Relaxed structures: amorphous Hf58La28Si8Ba6 oxide

A learned potential made each cell by melting and quenching, and DFT then relaxed it at 0 K.

A cell of the glass, with its volume free (Ba2Hf21La10O65Si3), relaxed in r2SCAN+rVV10:
101
Lattice="11.2146 0 0 0 11.2146 0 0 0 11.2146" pbc="T T T"
O 2.756 0.418 0.039
Si 5.73 2.925 0.054
O 9.324 3.29 0.053
La 10.615 10.86 0.338
O 2.811 7.496 0.46
O 5.908 7.214 0.625
Hf 7.055 8.931 0.58
O 1.557 3.49 0.703
O 6.31 4.259 0.734
O 10.654 5.893 0.74
O 8.105 10.842 0.675
O 6.161 1.522 0.796
Hf 3.176 3.881 1.833
O 4.047 5.598 1.824
O 0.249 7.978 1.751
Hf 4.413 7.594 1.949
La 10.578 3.781 1.968
O 8.449 5.581 2.033
O 3.215 9.43 1.98
O 10.596 1.494 2.217
O 8.44 8.439 2.217
O 0.667 10.54 2.243
La 4.51 0.305 2.256
O 5.972 9.286 2.326
Hf 9.88 6.908 2.624
O 4.622 2.986 2.876
La 8.374 0.935 3.117
O 2.561 1.479 3.051
La 6.468 4.627 3.084
Hf 1.431 8.919 3.112
O 8.274 3.167 3.534
O 2.157 4.088 3.549
Hf 0.681 0.784 3.679
O 5.541 7.1 3.671
O 2.874 7.51 3.736
O 6.15 0.826 3.752
O 10.722 5.417 3.784
Hf 7.149 8.446 3.799
O 11.114 8.06 4.245
O 8.55 7.087 4.476
O 4.418 9.965 4.546
Hf 3.411 2.722 4.632
O 1.524 10.33 4.576
O 10.132 0.885 4.789
O 7.74 10.124 4.764
La 1.547 5.669 5.111
Hf 4.156 8.058 5.225
O 5.189 3.905 5.301
O 1.677 1.6 5.426
Hf 6.014 11.071 5.464
O 4.259 1.192 5.691
Ba 9.098 3.884 5.848
Hf 9.943 7.777 5.805
O 6.219 8.302 5.87
Hf 2.839 10.865 6.03
O 3.988 6.23 6.141
O 2.754 3.765 6.246
O 2.7 8.774 6.373
Si 5.042 5.031 6.469
O 6.571 5.758 6.457
O 7.087 1.088 6.63
O 0.328 4.362 6.689
O 0.125 6.852 6.847
O 10.101 9.319 6.946
La 9.338 0.288 6.967
Si 6.745 7.278 7.034
O 4.785 10.411 7.109
Hf 1.359 2.595 7.229
O 8.341 7.456 7.342
O 10.554 2.119 7.495
O 1.582 11.139 7.505
La 5.127 2.141 7.846
O 4.946 4.472 7.971
La 1.091 9.013 8.193
Hf 0.113 5.458 8.437
O 5.913 7.661 8.374
O 2.851 2.119 8.576
O 9.534 4.614 8.841
Hf 5.256 9.651 8.898
Hf 9.009 8.556 9.064
O 0.822 3.602 9.155
O 3.382 9.027 9.238
O 5.479 0.402 9.341
O 8.723 1.246 9.262
O 10.605 7.279 9.415
O 10.133 10.073 9.352
Hf 10.111 2.695 9.515
O 1.671 6.215 9.505
O 7.316 9.799 9.524
O 6.489 2.739 9.84
Ba 4.227 6.039 9.922
Hf 7.184 0.661 10.338
O 0.249 1.408 10.371
Hf 2.11 2.168 10.452
O 1.04 9.192 10.665
O 8.411 7.773 10.791
La 8.243 5.369 10.959
Hf 0.793 7.178 11.109
Hf 2.98 9.634 11.133
O 5.119 9.686 11.089
O 4.077 3.07 11.182

A cell of the glass, with its volume free (Ba2Hf21La10O65Si3), relaxed in r2SCAN+rVV10:
101
Lattice="11.1961 0 0 0 11.1961 0 0 0 11.1961" pbc="T T T"
La 10.612 3.43 0.404
O 7.675 1.979 0.461
O 3.181 3.78 0.475
Hf 4.096 5.6 0.492
O 7.637 10.103 0.54
O 5.626 7.108 0.605
O 8.771 7.363 0.557
Si 3.805 2.378 0.999
O 2.658 6.894 1.111
La 1.006 11.129 1.237
O 5.349 2.678 1.393
Ba 5.496 10.902 1.531
Hf 0.691 7.017 1.64
O 3.198 9.534 1.65
O 9.778 0.092 1.682
Hf 9.137 9.144 1.701
O 11.162 5.211 1.825
O 0.098 9.029 1.803
O 0.645 2.163 1.891
O 7.402 5.104 1.875
O 3.091 1.527 2.165
Hf 7.151 2.797 2.364
O 4.734 5.444 2.419
Hf 6.29 6.939 2.524
O 7.424 8.542 2.683
O 9.13 2.897 2.799
O 10.033 7.398 2.931
O 7.369 0.889 3.14
O 1.721 7.587 3.424
Hf 9.392 0.901 3.53
O 4.915 7.969 3.516
Hf 1.731 2.403 3.587
Hf 3.284 9.081 3.676
O 1.441 10.26 3.712
La 9.589 5.225 3.758
O 9.418 9.964 3.772
O 3.146 3.817 4.038
Hf 0.009 8.688 4.008
O 6.074 3.086 4.19
Hf 4.913 4.689 4.228
O 4.679 10.579 4.244
O 0.442 3.803 4.328
O 0.156 1.218 4.402
O 6.817 6.075 4.421
La 6.844 9.69 4.642
O 2.689 1.27 5.147
O 0.003 6.932 5.259
La 1.81 5.422 5.417
O 9.005 1.491 5.452
O 4.152 5.679 5.737
O 2.617 9.006 5.67
Hf 1.345 11.061 5.651
La 4.95 1.332 5.8
O 9.632 4.354 5.887
Si 7.105 6.703 5.943
O 11.078 9.508 5.903
Hf 10.732 2.643 6.001
O 8.696 7.069 6.089
O 6.317 8.072 6.251
O 6.831 0.019 6.402
O 1.292 3.318 6.776
O 0.135 0.806 6.907
Hf 10.42 7.851 6.885
O 6.729 5.531 6.987
Hf 8.165 1.338 7.304
Si 2.618 8.883 7.292
O 2.304 10.49 7.624
O 6.909 2.762 7.654
O 9.701 2.582 7.843
O 2.279 5.466 7.76
O 1.283 8.051 7.835
La 8.735 4.744 7.964
La 4.626 5.959 8.013
O 3.952 8.377 7.984
O 4.833 0.751 8.215
O 9.567 9.053 8.272
Hf 2.102 3.366 8.547
O 4.061 3.581 8.499
O 10.507 6.501 8.47
Ba 6.564 9.424 8.593
La 11.178 10.967 8.886
O 8.184 0.381 9.086
O 1.919 1.482 9.209
Hf 1.268 6.339 9.232
Hf 3.398 0.113 9.352
O 7.829 6.998 9.383
La 5.873 2.632 9.722
O 0.926 4.44 9.832
O 3.226 6.707 9.991
Hf 9.643 7.872 9.973
O 1.93 9.963 10.348
O 8.632 4.461 10.387
O 5.66 4.965 10.351
O 4.592 9.837 10.355
O 10.627 1.187 10.633
O 0.33 7.3 10.796
O 9.957 9.684 10.792
O 4.024 1.327 10.923
Hf 7.434 5.868 11.047
Hf 8.758 0.407 11.053
Hf 3.216 8.62 11.061

A cell of the glass, with its volume free (Ba2Hf21La10O65Si3), relaxed in r2SCAN+rVV10:
101
Lattice="11.3179 0 0 0 11.3179 0 0 0 11.3179" pbc="T T T"
O 0.054 2.83 0.005
La 7.297 7.459 0.136
O 5.696 10.991 0.117
O 2.614 0.053 0.232
Hf 0.423 7.537 0.325
O 6.267 5.288 0.36
O 1.542 5.948 0.451
O 2.123 8.794 0.821
O 8.237 9.69 0.897
O 11.242 0.349 1.025
O 3.969 4.383 1.421
Hf 4.045 0.915 1.482
La 1.702 3.824 1.531
O 11.096 8.936 1.74
Hf 1.397 10.534 1.732
Hf 3.991 8.387 1.896
La 9.459 2.105 2.21
Hf 5.817 4.729 2.22
O 7.229 3.267 2.284
O 3.697 10.427 2.329
O 2.601 1.794 2.471
O 8.267 7.555 2.542
O 5.193 6.704 2.553
O 5.775 9.084 2.596
Hf 9.279 9.3 2.576
O 5.641 1.106 2.894
O 9.147 0.024 3.045
O 0.022 3.163 3.296
O 2.761 7.874 3.363
O 1.509 5.161 3.487
O 1.262 10.83 3.697
Hf 5.794 10.687 3.835
O 5.005 3.718 3.886
Hf 6.713 7.696 3.88
Hf 6.683 2.585 4.201
O 6.866 5.645 4.214
La 3.616 5.793 4.241
O 7.536 9.653 4.185
Si 0.245 4.502 4.255
O 8.675 2.636 4.382
O 10.288 5.431 4.474
O 10.141 9.297 4.504
La 1.471 1.556 4.844
O 4.272 10.479 5.059
Hf 9.238 11.011 5.064
O 7.022 0.691 5.176
O 5.021 7.659 5.225
La 1.978 9.199 5.151
O 10.62 1.014 5.564
O 0.679 3.933 5.746
O 7.767 7.616 5.809
La 10.143 7.273 5.866
O 6.704 3.588 6.105
O 2.358 6.641 6.097
Hf 6.878 5.744 6.233
La 9.583 3.28 6.416
O 4.82 5.357 6.402
O 2.346 0.363 6.633
O 0.322 9.061 6.823
O 5.132 1.436 7.049
O 2.857 3.52 7.028
O 8.541 10.49 6.952
Hf 4.148 10.918 6.992
Hf 4.841 3.472 7.138
Hf 4.185 7.279 7.088
O 8.643 5.42 7.156
Hf 7.113 0.685 7.274
O 6.048 10.158 7.312
Hf 1.709 5.22 7.483
O 3.376 9.084 7.513
O 11.203 5.96 7.696
O 6.082 7.201 7.737
Hf 7.422 8.747 7.699
O 8.351 2.055 7.818
O 9.401 8.127 8.144
O 3.122 6.292 8.572
Hf 10.978 9.473 8.602
O 11.034 2.168 8.938
Ba 2.341 1.752 8.963
O 5.118 3.927 8.97
Hf 9.538 6.244 9.077
O 4.165 11.22 9.152
O 6.605 0.827 9.379
O 1.323 4.207 9.356
O 0.793 10.955 9.428
O 7.7 6.169 9.622
O 7.225 9.169 9.66
O 9.558 10.6 9.679
Si 11.244 3.524 9.837
O 9.901 4.375 9.75
O 0.75 8.277 9.788
La 2.935 9.352 10.026
Ba 7.421 3.444 10.133
Si 5.203 0.607 10.194
Hf 10.699 0.775 10.476
La 4.108 5.493 10.605
Hf 7.784 10.818 10.719
O 4.551 1.892 10.95
O 9.922 7.044 10.945
O 8.808 1.255 11.235
O 4.482 7.802 11.265

A cell of the glass, with its volume free (Ba2Hf20La10O63Si3), relaxed in r2SCAN+rVV10:
98
Lattice="11.2813 0 0 0 11.2813 0 0 0 11.2813" pbc="T T T"
O 9.261 0.503 0.132
O 5.593 2.92 0.088
Hf 8.546 4.486 0.147
O 9.932 5.955 0.084
O 1.221 9.568 0.195
O 10.479 3.424 0.336
O 6.997 5.881 0.267
O 5.053 7.86 0.463
O 7.998 8.716 0.59
O 4.014 5.389 0.727
O 3.243 1.998 1.208
Hf 10.642 1.576 1.322
O 6.815 11.138 1.291
O 1.581 4.87 1.446
Hf 6.754 7.341 1.73
O 2.777 10.836 1.713
O 8.108 3.559 1.812
La 6.271 1.944 1.944
O 2.622 8.034 1.932
O 10.603 8.493 2.028
Hf 3.191 6.157 2.446
Hf 1.133 9.595 2.351
La 8.808 10.252 2.447
O 11.058 11.088 2.402
O 0.901 2.217 2.737
O 8.985 1.385 2.791
O 5.123 6.659 2.841
O 7.828 6.24 3.047
Hf 2.822 1.158 3.055
Hf 0.843 4.172 3.149
O 10.214 4.547 3.339
O 7.046 8.787 3.304
O 4.785 0.821 3.408
O 3.275 4.347 3.542
Ba 4.497 9.427 3.478
O 1.146 6.207 3.614
La 9.92 6.955 3.726
Hf 8.862 3.087 3.76
O 1.958 10.877 4.001
O 6.931 3.121 4.27
O 0.796 8.605 4.33
O 3.216 7.255 4.589
O 9.24 9.716 4.632
La 5.936 5.448 4.708
Si 1.623 7.274 4.807
O 3.246 2.146 4.985
O 10.207 2.18 5.086
Si 3.028 3.744 5.077
La 11.129 11.11 5.135
O 1.388 3.968 5.157
Hf 7.492 9.024 5.319
La 5.69 1.429 5.596
O 6.191 10.445 5.556
O 6.277 7.474 5.878
O 9.086 7.171 5.975
O 4.012 4.498 6.094
O 1.063 6.761 6.261
O 10.065 4.567 6.44
Hf 0.106 2.976 6.562
O 7.096 4.979 6.731
O 0.9 1.079 6.765
O 7.223 2.334 7.282
Hf 10.605 6.352 7.349
O 10.087 10.623 7.27
O 4.41 0.866 7.441
Hf 7.483 6.79 7.449
O 7.918 8.991 7.46
O 1.911 3.235 7.608
Hf 8.508 3.798 7.789
Hf 2.585 1.392 7.963
Si 9.389 9.408 8.035
O 10.163 2.605 8.138
La 2.729 5.356 8.197
Ba 5.029 9.491 8.227
O 10.396 8.159 8.291
O 8.909 5.798 8.466
O 0.367 5.532 8.822
O 6.281 7.193 8.95
O 1.666 0.052 9.101
La 5.896 2.136 9.201
La 10.698 0.682 9.257
O 4.623 4.535 9.493
O 3.613 7.209 9.535
O 6.494 11.175 9.537
O 9.224 9.935 9.586
O 7.962 3.55 9.742
O 3.463 1.797 9.847
O 2.046 4.083 10.145
Hf 5.28 6.26 10.407
O 3.651 9.986 10.392
Hf 0.516 5.064 10.922
Hf 7.682 10.532 10.903
Hf 2.541 0.268 11.045
O 1.264 6.954 10.955
La 10.513 8.177 10.957
Hf 2.92 8.284 11.138
Hf 3.629 3.531 11.215
O 0.697 1.092 11.27

A cell of the glass, with its volume free (Ba3Hf21La10O64Si2), relaxed in r2SCAN+rVV10:
100
Lattice="11.2423 0 0 0 11.2423 0 0 0 11.2423" pbc="T T T"
O 4.374 1.984 0.072
O 2.241 0.535 0.41
O 8.599 4.136 0.371
O 6.236 10.93 0.72
Hf 4.155 0.066 0.862
O 11.232 2.658 0.917
La 7.93 1.423 1.062
La 1.229 4.94 1.18
O 8.144 6.448 1.209
O 6.398 3.11 1.257
O 5.348 5.535 1.339
Si 1.504 9.345 1.273
Hf 4.467 3.642 1.382
O 0.778 7.857 1.432
O 3.131 9.27 1.435
La 7.849 8.894 1.496
Hf 1.212 1.471 1.798
O 2.554 2.957 2.021
Hf 7.128 4.816 2.037
O 9.028 10.8 2.162
O 0.914 10.512 2.284
O 2.578 5.664 2.84
O 4.056 0.307 2.867
O 5.915 8.992 2.977
O 11.099 4.412 3.15
O 6.939 1.069 3.322
O 4.918 3.675 3.392
O 9.256 8.434 3.416
La 4.352 7.145 3.514
O 6.568 6.06 3.624
O 7.608 3.627 3.714
O 1.019 1.652 3.834
Ba 0.353 7.035 3.944
Hf 5.717 10.804 3.852
Hf 9.575 10.327 4.054
La 2.832 3.743 4.337
O 9.569 1.188 4.355
Hf 10.756 2.986 4.436
La 2.086 10.755 4.448
O 2.658 8.319 4.676
O 7.626 10.082 4.797
Hf 7.755 1.954 5.011
Hf 6.101 4.537 4.969
La 7.68 7.596 5.021
O 0.12 9.615 4.975
O 4.252 10.328 5.248
O 4.307 5.274 5.4
O 6.118 0.598 5.714
O 9.262 3.383 5.676
O 0.811 3.88 5.717
O 5.22 7.855 5.773
O 9.929 7.174 5.98
O 2.866 1.848 6.244
O 7.386 5.594 6.184
O 6.455 3.055 6.333
Hf 3.524 8.54 6.483
O 9.456 10.146 6.515
Hf 4.373 0.527 6.822
Hf 7.384 10.379 6.833
O 1.423 7.538 6.9
Hf 10.93 8.702 6.86
O 8.143 1.085 7.14
La 9.52 5.12 7.125
O 2.897 10.369 7.29
Hf 1.522 2.984 7.422
O 7.561 8.302 7.374
O 11.158 1.802 7.641
O 5.627 10.382 7.875
Ba 5.79 6.155 8.005
O 3.052 4.41 8.057
Hf 9.872 0.328 8.173
O 3.618 7.375 8.245
O 0.439 4.644 8.313
Hf 1.958 6.13 8.283
O 0.109 10.183 8.262
O 4.781 1.63 8.433
Hf 6.916 2.557 8.388
O 8.615 3.53 8.644
O 10.358 7.719 8.684
O 8.184 10.316 8.874
O 5.724 3.931 9.233
Hf 8.351 8.268 9.242
O 2.042 2.245 9.274
La 1.955 11.102 9.375
Hf 3.901 3.143 9.615
O 8.189 6.234 9.753
Hf 6.199 10.643 9.841
O 7.065 1.246 9.916
O 10.001 0.968 10.029
La 10.501 3.11 9.983
O 1.637 6.698 10.127
O 6.628 8.658 10.307
O 4.205 10.364 10.273
Hf 11.194 7.821 10.608
Ba 4.141 7.525 10.944
O 1.094 9.503 10.912
O 9.412 8.631 10.975
O 3.318 4.478 11.064
O 10.46 5.91 11.123
Si 8.826 5.69 11.168

A cell of the glass, with its volume free (Ba2Hf21La10O65Si3), relaxed in r2SCAN+rVV10:
101
Lattice="11.2448 0 0 0 11.2448 0 0 0 11.2448" pbc="T T T"
O 5.43 3.704 0.148
O 10.699 3.998 0.077
O 6.075 10.241 0.093
La 9.855 10.46 0.597
Si 6.775 4.378 0.77
Hf 4.03 7.555 0.992
O 7.771 8.637 1.034
O 0.243 1.099 1.175
O 7.791 3.112 1.168
O 2.17 8.334 1.261
O 9.547 5.968 1.623
Ba 3.557 2.185 1.653
O 10.347 8.542 1.756
O 6.421 5.317 2.034
Hf 6.531 10.105 2.05
O 2.242 4.249 2.224
O 4.851 8.997 2.315
La 11.198 4.207 2.35
O 8.343 11.127 2.397
Hf 8.783 7.621 2.507
O 5.901 0.82 2.613
Hf 7.697 1.771 2.705
Si 0.027 1.134 2.807
O 3.89 6.668 2.786
O 9.829 2.002 3.091
La 0.804 8.513 3.354
O 11.067 10.894 3.443
O 1.15 2.031 3.528
O 7.373 9.004 3.59
O 0.83 6.093 3.666
Hf 2.75 5.321 3.789
O 7.575 3.533 3.899
Hf 6.406 5.187 4.104
O 8.211 6.237 4.094
Hf 4.252 8.339 4.199
O 2.63 9.496 4.21
O 4.558 4.286 4.368
O 9.628 8.277 4.376
O 7.816 1.255 4.793
O 10.864 3.829 4.781
La 9.105 10.665 4.82
O 5.853 7.171 4.864
Hf 9.114 2.931 5.192
O 3.12 6.884 5.243
Hf 7.686 7.857 5.343
Ba 5.201 1.192 5.5
O 4.751 9.799 5.548
O 2.373 4.248 5.572
La 10.446 6.064 5.572
O 2.55 1.167 5.688
Hf 1.217 2.622 5.738
O 0.695 8.328 5.954
O 10.442 1.587 6.162
O 6.214 5.007 6.199
O 7.304 9.539 6.336
La 2.228 10.346 6.42
O 8.871 4.305 6.464
Hf 4.293 4.586 6.576
O 8.836 7.219 6.901
Hf 2.045 7.178 6.998
O 4.555 2.864 7.416
Hf 5.486 9.252 7.351
O 0.475 6.034 7.473
O 8.686 0.455 7.619
O 3.954 7.929 7.571
Si 10.224 1 7.716
O 1.159 2.737 7.713
O 0.075 11.031 7.812
O 3.071 5.58 7.953
O 4.02 10.662 8.045
La 7.671 5.361 8.164
La 10.331 8.629 8.413
O 6.285 7.643 8.511
O 1.55 8.486 8.473
O 5.341 4.985 8.847
O 6.363 10.146 8.933
O 10.306 1.885 9.104
O 7.575 2.72 9.073
La 1.105 4.539 9.149
O 9.737 4.731 9.217
Hf 4.461 6.77 9.237
Hf 7.566 0.582 9.351
Hf 4.823 3.085 9.497
O 5.581 1.235 9.738
O 8.694 7.332 9.821
O 8.707 9.96 9.807
La 1.25 1.024 9.989
O 2.935 2.968 10.042
Hf 4.513 10.719 10.044
Hf 7.134 8.585 10.241
O 0.171 6.951 10.315
O 3.722 8.851 10.332
Hf 9.009 3.053 10.427
Hf 1.655 8.338 10.548
O 0.473 9.958 10.457
O 3.021 6.481 10.674
O 7.794 4.939 10.844
Hf 9.755 5.97 10.858
O 8.565 1.109 10.985
O 5.638 7.24 10.985
O 3.103 0.361 11.055
